Relaxed structures: CaHSBr

Films of CaHSBr with (11-20) faces were cut to different thicknesses. Each has the bulk's composition, and bare surfaces. Indices refer to the conventional cell of the ordered crystal (P63mc). The in-plane lattice was held at the bulk's, and all atoms relaxed.

CaHSBr (P63mc), relaxed in HSE06:
{"group": "P6_3mc", "cell": {"a": 4.354, "c": 13.121}, "sites": [["Br", "2b", "1/3", "2/3", 0.3768], ["Ca", "2b", "1/3", "2/3", 0.0002], ["H", "2a", 0, 0, 0.1965], ["S", "2a", 0, 0, 0.0944]]}

CaHSBr (P63mc), relaxed in PBEsol:
{"group": "P6_3mc", "cell": {"a": 4.289, "c": 12.321}, "sites": [["Br", "2b", "1/3", "2/3", 0.3663], ["Ca", "2b", "1/3", "2/3", 0.9979], ["H", "2a", 0, 0, 0.2068], ["S", "2a", 0, 0, 0.0968]]}

CaHSBr (P63mc), relaxed in r2SCAN:
{"group": "P6_3mc", "cell": {"a": 4.33, "c": 12.545}, "sites": [["Br", "2b", "1/3", "2/3", 0.3681], ["Ca", "2b", "1/3", "2/3", 0.9984], ["H", "2a", 0, 0, 0.2041], ["S", "2a", 0, 0, 0.0973]]}

The (11-20) surface of CaHSBr (P63mc), 4.3 Å film, relaxed in HSE06:
16
Lattice="13.1213 0 0 0 7.5405 0 0 0 15.1659" pbc="T T F"
Br 8.189 0.044 6.279
S 11.694 3.692 6.251
S 5.134 3.849 6.251
Br 1.629 7.497 6.279
H 10.69 3.713 7.15
H 4.129 3.827 7.15
Ca 0.027 1.824 7.608
Ca 6.587 1.947 7.558
Ca 0.027 5.594 7.558
Ca 6.587 5.717 7.608
H 4.129 0.057 8.015
H 10.69 7.483 8.015
S 5.134 0.079 8.915
Br 1.629 3.726 8.887
Br 8.189 3.814 8.887
S 11.694 7.462 8.915

The (11-20) surface of CaHSBr (P63mc), 4.3 Å film, relaxed in PBEsol:
16
Lattice="12.3204 0 0 0 7.4288 0 0 0 15.1659" pbc="T T F"
Br 7.829 0.029 6.301
S 10.917 3.566 6.275
S 4.757 3.863 6.275
Br 1.669 7.4 6.301
H 9.935 3.632 7.225
H 3.775 3.796 7.225
Ca 6.212 1.946 7.498
Ca 0.052 5.483 7.498
Ca 0.052 1.768 7.668
Ca 6.212 5.66 7.668
H 3.775 0.082 7.941
H 9.935 7.347 7.941
S 4.757 0.149 8.891
Br 1.669 3.686 8.865
Br 7.829 3.743 8.865
S 10.917 7.28 8.891

The (11-20) surface of CaHSBr (P63mc), 4.3 Å film, relaxed in r2SCAN:
16
Lattice="12.5456 0 0 0 7.5001 0 0 0 15.1659" pbc="T T F"
Br 1.64 0.006 6.254
S 11.131 3.603 6.258
S 4.858 3.897 6.258
Br 7.912 7.494 6.254
H 10.166 3.679 7.2
H 3.894 3.821 7.2
Ca 6.321 1.946 7.476
Ca 0.048 5.555 7.476
Ca 0.048 1.805 7.69
Ca 6.321 5.696 7.69
H 3.894 0.071 7.966
H 10.166 7.43 7.966
S 4.858 0.147 8.908
Br 7.912 3.744 8.912
Br 1.64 3.756 8.912
S 11.131 7.353 8.908

The (11-20) surface of CaHSBr (P63mc), 6.5 Å film, relaxed in HSE06:
24
Lattice="13.1213 0 0 0 7.5405 0 0 0 17.3319" pbc="T T F"
S 11.87 3.681 6.414
S 5.31 3.859 6.414
Br 8.018 1.079 6.58
Br 1.458 6.461 6.58
Ca 0.096 1.35 6.74
Ca 6.657 6.191 6.74
H 10.747 3.134 6.915
H 4.186 4.406 6.915
S 11.729 0.079 8.666
H 10.43 0.418 8.666
Ca 6.405 2.513 8.666
Br 1.773 2.645 8.666
Br 8.333 4.895 8.666
Ca 12.966 5.027 8.666
H 3.869 7.123 8.666
S 5.169 7.462 8.666
H 10.747 3.134 10.416
H 4.186 4.406 10.416
Ca 0.096 1.35 10.591
Ca 6.657 6.191 10.591
Br 8.018 1.079 10.752
Br 1.458 6.461 10.752
S 11.87 3.681 10.918
S 5.31 3.859 10.918

The (11-20) surface of CaHSBr (P63mc), 6.5 Å film, relaxed in PBEsol:
24
Lattice="12.3204 0 0 0 7.4288 0 0 0 17.3319" pbc="T T F"
S 11.109 3.582 6.406
S 4.949 3.846 6.406
Br 7.641 1.147 6.654
Br 1.481 6.281 6.654
Ca 0.151 1.292 6.759
Ca 6.311 6.137 6.759
H 9.99 2.967 6.88
H 3.83 4.462 6.88
S 10.984 0.064 8.666
H 9.682 0.467 8.666
Ca 5.959 2.53 8.666
Br 1.788 2.593 8.666
Br 7.948 4.836 8.666
Ca 12.119 4.899 8.666
H 3.522 6.962 8.666
S 4.824 7.365 8.666
H 9.99 2.967 10.452
H 3.83 4.462 10.452
Ca 0.151 1.292 10.573
Ca 6.311 6.137 10.573
Br 7.641 1.147 10.678
Br 1.481 6.281 10.678
S 11.109 3.582 10.926
S 4.949 3.846 10.926

The (11-20) surface of CaHSBr (P63mc), 6.5 Å film, relaxed in r2SCAN:
24
Lattice="12.5456 0 0 0 7.5001 0 0 0 17.3319" pbc="T T F"
S 11.298 3.65 6.417
S 5.025 3.85 6.417
Br 7.759 1.112 6.598
Br 1.486 6.388 6.598
Ca 0.132 1.335 6.733
Ca 6.405 6.166 6.733
H 10.204 3.056 6.929
H 3.931 4.444 6.929
S 11.187 0.085 8.666
H 9.893 0.45 8.666
Ca 6.11 2.514 8.666
Br 1.796 2.626 8.666
Br 8.069 4.874 8.666
Ca 12.383 4.986 8.666
H 3.621 7.05 8.666
S 4.915 7.415 8.666
H 10.204 3.056 10.403
H 3.931 4.444 10.403
Ca 0.132 1.335 10.598
Ca 6.405 6.166 10.598
Br 7.759 1.112 10.734
Br 1.486 6.388 10.734
S 11.298 3.65 10.915
S 5.025 3.85 10.915

The (11-20) surface of CaHSBr (P63mc), 8.7 Å film, relaxed in HSE06:
32
Lattice="13.1213 0 0 0 7.5405 0 0 0 19.4978" pbc="T T F"
S 11.905 3.601 6.26
S 5.345 3.94 6.26
Br 8.084 1.02 6.466
Br 1.523 6.52 6.466
H 10.8 3.145 6.879
H 4.239 4.395 6.879
Ca 0.095 1.323 6.956
Ca 6.655 6.217 6.956
Ca 6.45 2.492 8.374
Ca 13.011 5.049 8.374
H 10.479 0.223 8.626
H 3.918 7.317 8.626
S 5.216 0.001 8.88
S 11.777 -0.001 8.88
Br 1.611 2.664 8.922
Br 8.171 4.877 8.922
Br 8.171 1.107 10.576
S 5.216 3.771 10.618
S 11.777 3.77 10.618
Br 1.611 6.434 10.576
H 3.918 3.547 10.872
H 10.479 3.993 10.872
Ca 13.011 1.278 11.123
Ca 6.45 6.262 11.123
Ca 6.655 2.447 12.541
Ca 0.095 5.094 12.541
H 4.239 0.625 12.618
H 10.8 6.916 12.618
Br 1.523 2.75 13.032
Br 8.084 4.79 13.032
S 5.345 0.169 13.238
S 11.905 7.371 13.238

The (11-20) surface of CaHSBr (P63mc), 8.7 Å film, relaxed in PBEsol:
32
Lattice="12.3204 0 0 0 7.4288 0 0 0 19.4978" pbc="T T F"
S 11.173 3.532 6.268
S 5.012 3.897 6.268
Br 7.775 1.061 6.599
Br 1.614 6.368 6.599
H 10.056 3.016 6.854
H 3.896 4.413 6.854
Ca 0.149 1.274 6.977
Ca 6.309 6.155 6.977
Ca 6.023 2.486 8.415
Ca 12.184 4.943 8.415
H 9.715 0.279 8.474
H 3.555 7.15 8.474
S 4.832 0.012 8.848
S 10.993 7.417 8.848
Br 1.582 2.608 8.957
Br 7.742 4.821 8.957
Br 7.742 1.107 10.541
Br 1.582 6.322 10.541
S 4.832 3.726 10.649
S 10.993 3.703 10.649
H 3.555 3.436 11.024
H 9.715 3.993 11.024
Ca 12.184 1.228 11.083
Ca 6.023 6.2 11.083
Ca 6.309 2.44 12.521
Ca 0.149 4.988 12.521
H 3.896 0.698 12.644
H 10.056 6.731 12.644
Br 1.614 2.654 12.899
Br 7.775 4.775 12.899
S 5.012 0.183 13.23
S 11.173 7.246 13.23

The (11-20) surface of CaHSBr (P63mc), 8.7 Å film, relaxed in r2SCAN:
32
Lattice="12.5456 0 0 0 7.5001 0 0 0 19.4978" pbc="T T F"
S 11.321 3.604 6.294
S 5.048 3.896 6.294
Br 7.858 1.033 6.517
Br 1.585 6.467 6.517
Ca 0.103 1.31 6.915
Ca 6.376 6.19 6.915
H 10.254 3.111 6.952
H 3.981 4.389 6.952
Ca 6.19 2.49 8.41
Ca 12.462 5.01 8.41
H 9.93 0.219 8.586
H 3.657 7.281 8.586
S 4.955 0.002 8.849
S 11.228 7.498 8.849
Br 1.633 2.614 8.892
Br 7.906 4.886 8.892
Br 7.906 1.136 10.606
S 11.228 3.748 10.649
S 4.955 3.752 10.649
Br 1.633 6.364 10.606
H 3.657 3.531 10.912
H 9.93 3.969 10.912
Ca 12.462 1.26 11.088
Ca 6.19 6.241 11.088
H 3.981 0.639 12.545
H 10.254 6.861 12.545
Ca 6.376 2.44 12.582
Ca 0.103 5.06 12.582
Br 1.585 2.717 12.981
Br 7.858 4.783 12.981
S 5.048 0.146 13.204
S 11.321 7.354 13.204

The (11-20) surface of CaHSBr (P63mc), 10.8 Å film, relaxed in HSE06:
40
Lattice="13.1213 0 0 0 7.5405 0 0 0 21.6637" pbc="T T F"
S 11.919 3.656 6.322
S 5.358 3.884 6.322
Br 8.138 1.055 6.61
Br 1.577 6.485 6.61
Ca 0.148 1.346 6.807
Ca 6.709 6.195 6.807
H 10.808 3.13 6.871
H 4.247 4.41 6.871
H 10.458 0.303 8.541
Ca 6.43 2.505 8.532
Ca 12.99 5.035 8.532
H 3.897 7.237 8.541
S 11.769 0.05 8.679
S 5.209 7.491 8.679
Br 1.69 2.636 8.795
Br 8.25 4.905 8.795
Br 7.994 1.243 10.832
Ca 13.076 1.298 10.832
S 5.274 3.736 10.832
H 10.499 3.677 10.832
S 11.835 3.804 10.832
H 3.938 3.864 10.832
Ca 6.515 6.242 10.832
Br 1.434 6.297 10.832
Br 1.69 2.636 12.869
Br 8.25 4.905 12.869
S 11.769 0.05 12.985
S 5.209 7.491 12.985
H 10.458 0.303 13.123
Ca 6.43 2.505 13.132
Ca 12.99 5.035 13.132
H 3.897 7.237 13.123
H 10.808 3.13 14.793
H 4.247 4.41 14.793
Ca 0.148 1.346 14.857
Ca 6.709 6.195 14.857
Br 8.138 1.055 15.054
Br 1.577 6.485 15.054
S 11.919 3.656 15.342
S 5.358 3.884 15.342

The (11-20) surface of CaHSBr (P63mc), 10.8 Å film, relaxed in PBEsol:
40
Lattice="12.3204 0 0 0 7.4288 0 0 0 21.6637" pbc="T T F"
S 11.199 3.533 6.324
S 5.039 3.896 6.324
Br 7.81 1.142 6.75
H 10.074 2.949 6.822
H 3.913 4.48 6.822
Br 1.65 6.287 6.75
Ca 0.239 1.268 6.87
Ca 6.399 6.16 6.87
H 9.723 0.369 8.376
H 3.563 7.06 8.376
Ca 5.973 2.536 8.563
Ca 12.134 4.893 8.563
S 11.006 0.02 8.685
S 4.846 7.409 8.685
Br 1.703 2.578 8.848
Br 7.863 4.851 8.848
Ca 12.287 1.231 10.832
Br 7.531 1.317 10.832
H 9.686 3.448 10.832
S 11.024 3.676 10.832
S 4.864 3.753 10.832
H 3.526 3.981 10.832
Br 1.371 6.112 10.832
Ca 6.127 6.198 10.832
Br 1.703 2.578 12.815
Br 7.863 4.851 12.815
S 11.006 0.02 12.979
S 4.846 7.409 12.979
Ca 5.973 2.536 13.101
Ca 12.134 4.893 13.101
H 9.723 0.369 13.287
H 3.563 7.06 13.287
Ca 0.239 1.268 14.794
H 10.074 2.949 14.842
H 3.913 4.48 14.842
Ca 6.399 6.16 14.794
Br 7.81 1.142 14.913
Br 1.65 6.287 14.913
S 11.199 3.533 15.34
S 5.039 3.896 15.34

The (11-20) surface of CaHSBr (P63mc), 10.8 Å film, relaxed in r2SCAN:
40
Lattice="12.5456 0 0 0 7.5001 0 0 0 21.6637" pbc="T T F"
S 11.334 3.628 6.342
S 5.061 3.872 6.342
Br 7.857 1.089 6.63
Br 1.584 6.411 6.63
Ca 0.157 1.324 6.803
Ca 6.43 6.176 6.803
H 10.245 3.069 6.903
H 3.972 4.432 6.903
Ca 6.141 2.518 8.548
Ca 12.414 4.982 8.548
H 9.922 0.325 8.607
H 3.649 7.176 8.607
S 11.231 0.043 8.701
S 4.958 7.457 8.701
Br 1.732 2.604 8.775
Br 8.004 4.896 8.775
Ca 0.041 1.265 10.832
Br 7.76 1.294 10.832
H 9.96 3.549 10.832
S 11.288 3.735 10.832
S 5.015 3.765 10.832
H 3.687 3.951 10.832
Br 1.487 6.206 10.832
Ca 6.314 6.235 10.832
Br 1.732 2.604 12.889
Br 8.004 4.896 12.889
S 11.231 0.043 12.962
S 4.958 7.457 12.962
H 9.922 0.325 13.057
Ca 6.141 2.518 13.116
Ca 12.414 4.982 13.116
H 3.649 7.176 13.057
H 10.245 3.069 14.761
H 3.972 4.432 14.761
Ca 0.157 1.324 14.861
Ca 6.43 6.176 14.861
Br 7.857 1.089 15.033
Br 1.584 6.411 15.033
S 11.334 3.628 15.322
S 5.061 3.872 15.322
